Relaxed surfaces of Cr6C2Si2Co3Ni (Pmm2)

Miller indices refer to the conventional cell with roughly a = 3.9 Å, b = 3.9 Å, c = 9.9 Å. A slab's termination, or an adsorbate's site, needn't be the most stable one. Unless it was free, the lattice is the bulk crystal's, which may come from another functional.

A (001) slab (4 C, 6 Co, 12 Cr, 2 Ni and 4 Si atoms, net moment 10 μB), relaxed in r2SCAN with the first 13 atoms held:
28
Lattice="3.9937 0 0 0 3.9395 0 0 0 32.408" pbc="T T F"
Co 0 0 12.44
Co 1.997 1.97 12.447
Co 1.997 0 13.924
Ni 0 1.97 13.934
Cr 0 0 15.337
Si 1.997 1.97 15.277
Cr 1.997 0 17.071
Cr 0 1.97 17.105
C 0 0 17.313
C 1.997 0 19.111
Cr 1.997 1.97 19.13
Cr 0 0 19.307
Si 0 1.97 21.088
C 0 0 6.949
Cr 1.997 0 7.261
Cr 0 1.97 7.306
Cr 1.997 1.97 9.053
C 1.997 0 9.178
Cr 0 0 9.408
Cr 1.997 0 11.103
Si 0 1.97 11.15
Cr 1.997 0 21.031
Co 0 0 22.396
Co 1.997 1.97 22.372
Co 1.997 0 23.845
Ni 0 1.97 23.865
Si 1.997 1.97 25.071
Cr 0 0 25.484

A (001) slab (4 C, 6 Co, 12 Cr, 2 Ni and 4 Si atoms, net moment 9 μB), relaxed in r2SCAN with the first 14 atoms held:
28
Lattice="3.9937 0 0 0 3.9395 0 0 0 32.3447" pbc="T T F"
Co 1.997 0 11.884
Ni 0 1.97 11.894
Si 1.997 1.97 13.237
Cr 0 0 13.297
Cr 1.997 0 15.032
Cr 0 1.97 15.066
C 0 0 15.273
C 1.997 0 17.071
Cr 1.997 1.97 17.091
Cr 0 0 17.267
Cr 1.997 0 18.99
Si 0 1.97 19.049
Co 0 0 20.332
Co 1.997 1.97 20.339
C 1.997 0 7.009
Cr 1.997 1.97 7.236
Cr 0 0 7.484
Cr 1.997 0 9.05
Si 0 1.97 9.117
Co 0 0 10.401
Co 1.997 1.97 10.421
Co 1.997 0 21.812
Ni 0 1.97 21.815
Si 1.997 1.97 23.169
Cr 0 0 23.251
Cr 1.997 0 24.848
Cr 0 1.97 24.948
C 0 0 25.377

A (100) slab (6 C, 9 Co, 18 Cr, 3 Ni and 6 Si atoms, net moment 13.7 μB), relaxed in r2SCAN with the first 14 atoms held:
42
Lattice="3.9395 0 0 0 9.9313 0 0 0 24.2641" pbc="T T F"
C 0 0.941 11.134
Cr 1.97 0.961 11.134
Cr 0 2.86 11.134
Co 1.97 4.208 11.134
Co 0 5.685 11.134
Si 1.97 7.038 11.134
Cr 0 8.833 11.134
Cr 0 1.137 13.13
Si 1.97 2.919 13.13
Co 0 4.202 13.13
Ni 1.97 5.695 13.13
Cr 0 7.098 13.13
Cr 1.97 8.867 13.13
C 0 9.075 13.13
C 0 0.899 6.838
Cr 0 2.78 7.129
Cr 0 8.726 7.086
Cr 1.97 0.89 7.185
Co 0 5.691 7.237
Co 1.97 4.333 7.295
Si 1.97 6.984 7.288
Cr 0 1.102 9.094
Si 1.97 2.865 9.128
Co 0 4.198 9.115
C 0 9.085 9.069
Cr 0 7.12 9.179
Cr 1.97 8.961 9.151
Ni 1.97 5.691 9.251
Co 1.97 4.198 15.035
Cr 0 2.859 15.104
Co 0 5.685 15.097
Si 1.97 7.064 15.12
Cr 0 8.856 15.149
C 0 0.933 15.159
Cr 1.97 0.961 15.235
Ni 1.97 5.63 16.903
Si 1.97 2.96 17.01
Co 0 4.244 17.095
Cr 0 7.094 17.132
Cr 1.97 8.921 17.121
Cr 0 1.128 17.152
C 0 9.132 17.412

A (010) slab (6 C, 9 Co, 18 Cr, 3 Ni and 6 Si atoms, net moment 15.5 μB), relaxed in r2SCAN with the first 14 atoms held:
42
Lattice="3.9937 0 0 0 9.9313 0 0 0 24.1288" pbc="T T F"
C 0 0.857 11.08
Cr 1.997 1.098 11.08
Cr 0 2.833 11.08
Co 1.997 4.246 11.08
Co 0 5.73 11.08
Cr 1.997 7.072 11.08
Cr 0 8.794 11.08
C 1.997 8.99 11.08
Cr 0 1.064 13.049
Si 1.997 2.893 13.049
Ni 0 4.236 13.049
Co 1.997 5.723 13.049
Si 0 7.013 13.049
Cr 1.997 8.971 13.049
C 1.997 8.886 6.908
C 0 0.894 6.967
Cr 1.997 0.839 7.159
Cr 0 2.831 7.199
Co 0 5.687 7.24
Cr 1.997 7.004 7.182
Cr 0 8.937 7.155
Co 1.997 4.28 7.284
Cr 0 1.048 9.093
Si 1.997 2.855 9.107
Si 0 7.061 9.105
Cr 1.997 8.938 9.073
Ni 0 4.241 9.161
Co 1.997 5.734 9.159
Cr 1.997 1.061 15.023
Cr 0 2.838 14.993
Co 1.997 4.26 14.953
Co 0 5.699 14.953
Cr 1.997 7.056 15.019
C 0 0.87 15.115
C 1.997 8.964 15.094
Cr 0 8.848 15.153
Ni 0 4.241 16.918
Si 0 6.891 16.915
Si 1.997 3.06 16.95
Co 1.997 5.681 16.973
Cr 0 1.344 17.093
Cr 1.997 8.714 17.158

A (101) slab (12 C, 18 Co, 36 Cr, 6 Ni and 12 Si atoms, net moment 27.5 μB), relaxed in r2SCAN with the first 32 atoms held:
84
Lattice="7.879 0 0 0 10.7042 0 0 0 25.3959" pbc="T T F"
Si 1.97 5.785 10.53
Si 5.909 5.785 10.53
Si 1.97 1.218 10.845
Si 5.909 1.218 10.845
Cr 0 7.45 11.199
Cr 3.94 7.45 11.199
Co 0 2.408 11.324
Co 3.94 2.408 11.324
Ni 1.97 3.794 11.881
Ni 5.909 3.794 11.881
C 0 9.342 11.96
C 3.94 9.342 11.96
Cr 1.97 9.36 11.967
Cr 5.909 9.36 11.967
Cr 0 5.096 12.405
Cr 3.94 5.096 12.405
Cr 0 0.418 12.676
Cr 3.94 0.418 12.676
Cr 1.97 6.737 13.065
Cr 5.909 6.737 13.065
C 0 6.929 13.142
C 3.94 6.929 13.142
Co 1.97 1.67 13.179
Co 5.909 1.67 13.179
Co 0 3.04 13.73
Co 3.94 3.04 13.73
Cr 0 8.779 13.886
Cr 3.94 8.779 13.886
Si 1.97 4.295 14.235
Si 5.909 4.295 14.235
Si 1.97 10.432 14.551
Si 5.909 10.432 14.551
Si 1.97 2.911 7.372
Cr 3.984 9.096 7.438
Cr 7.834 9.096 7.438
Co 4.024 3.994 7.726
Co 7.795 3.994 7.726
C 3.958 0.308 8.041
C 7.86 0.308 8.041
Cr 1.97 0.183 8.246
Ni 1.97 5.091 8.326
Cr 5.909 0.208 8.368
Ni 5.909 5.248 8.38
Cr 0.067 6.522 8.652
Cr 3.873 6.522 8.652
Cr 0.05 1.915 8.94
Cr 3.889 1.915 8.94
C 3.941 8.427 9.318
C 7.877 8.427 9.318
Co 5.909 3.129 9.447
Cr 5.909 8.186 9.38
Cr 1.97 8.301 9.413
Co 1.97 3.135 9.639
Co 3.949 4.51 10.079
Co 7.87 4.51 10.079
Cr 0.006 10.24 10.119
Cr 3.933 10.24 10.119
Co 3.958 0.895 15.041
Co 7.86 0.895 15.041
Cr 0.012 5.937 14.953
Cr 3.928 5.937 14.953
Ni 1.97 2.342 15.4
Ni 5.909 2.369 15.427
Cr 5.909 8.062 15.359
Cr 1.97 7.872 15.495
C 0.002 7.833 15.772
C 3.938 7.833 15.772
Cr 0.033 3.513 16.294
Cr 3.907 3.513 16.294
Cr 0.086 9.63 16.551
Cr 3.853 9.63 16.551
Co 1.97 0.291 16.7
Cr 5.909 4.916 16.685
Co 5.909 0.253 16.777
Cr 1.97 5.088 16.8
C 4.001 5.332 17.02
C 7.818 5.332 17.02
Cr 4.647 7.043 17.304
Cr 7.172 7.043 17.304
Co 3.959 1.394 17.417
Co 7.859 1.394 17.417
Si 1.97 2.546 17.703
Si 5.909 2.603 17.7
Si 5.909 9.06 17.902

A (010) slab (12 C, 18 Co, 36 Cr, 6 Ni and 12 Si atoms, net moment 35.8 μB), relaxed in r2SCAN:
84
Lattice="3.9937 0 0 0 19.8625 0 0 0 26.0985" pbc="T T F"
Cr 0 11.614 6.985
Cr 1.997 18.33 6.971
Si 1.997 13.121 7.228
Ni 0 14.273 7.312
Co 1.997 15.626 7.272
Si 0 16.831 7.308
C 0 0.977 8.835
C 1.997 8.879 8.827
C 0 10.802 8.851
Cr 0 8.882 9.036
Cr 1.997 10.768 9.023
C 1.997 18.852 8.97
Cr 1.997 0.959 9.139
Cr 1.997 6.989 9.121
Cr 0 18.938 9.063
Co 0 5.645 9.181
Cr 0 12.764 9.239
Cr 1.997 16.989 9.219
Cr 0 2.794 9.282
Co 1.997 4.226 9.28
Co 1.997 14.206 9.296
Co 0 15.643 9.299
Si 0 7.065 11.032
Cr 1.997 8.981 10.988
Cr 0 10.97 10.993
Cr 0 0.944 11.074
Si 1.997 2.814 11.104
Co 1.997 5.734 11.101
Si 1.997 12.778 11.114
Si 0 17.074 11.116
Cr 1.997 18.938 11.064
Ni 0 4.263 11.154
Ni 0 14.181 11.205
Co 1.997 15.711 11.178
Cr 0 2.805 13.012
Co 1.997 4.244 13.035
Co 0 5.787 13.031
Cr 1.997 7.114 12.99
Cr 0 8.819 12.997
C 1.997 9.026 13.016
C 0 10.789 13.002
Cr 1.997 11.045 13.024
C 0 0.858 13.096
Cr 1.997 1.114 13.075
Cr 0 12.736 13.087
Co 1.997 14.175 13.064
Co 0 15.718 13.067
Cr 1.997 17.045 13.109
Cr 0 18.75 13.102
C 1.997 18.958 13.082
Ni 0 4.25 14.894
Co 1.997 5.78 14.921
Ni 0 14.195 14.945
Si 1.997 2.846 14.984
Si 0 7.143 14.983
Cr 1.997 9.007 15.035
Cr 0 10.875 15.024
Si 1.997 12.745 14.994
Co 1.997 15.665 14.997
Cr 0 1.038 15.106
Si 0 16.996 15.067
Cr 1.997 18.912 15.111
Co 1.997 4.275 16.802
Co 0 5.712 16.799
Cr 0 12.725 16.816
Co 1.997 14.157 16.819
Cr 0 2.833 16.86
Cr 1.997 7.058 16.879
Co 0 15.576 16.917
Cr 0 9.007 17.036
Cr 1.997 10.89 16.96
Cr 1.997 16.92 16.978
Cr 1.997 0.837 17.075
C 1.997 8.921 17.128
Cr 0 18.813 17.063
C 0 0.871 17.248
C 0 10.909 17.264
C 1.997 18.81 17.272
Ni 0 4.342 18.787
Co 1.997 5.695 18.827
Si 0 6.9 18.79
Si 1.997 3.19 18.87
Cr 0 1.683 19.113
Cr 1.997 8.398 19.128
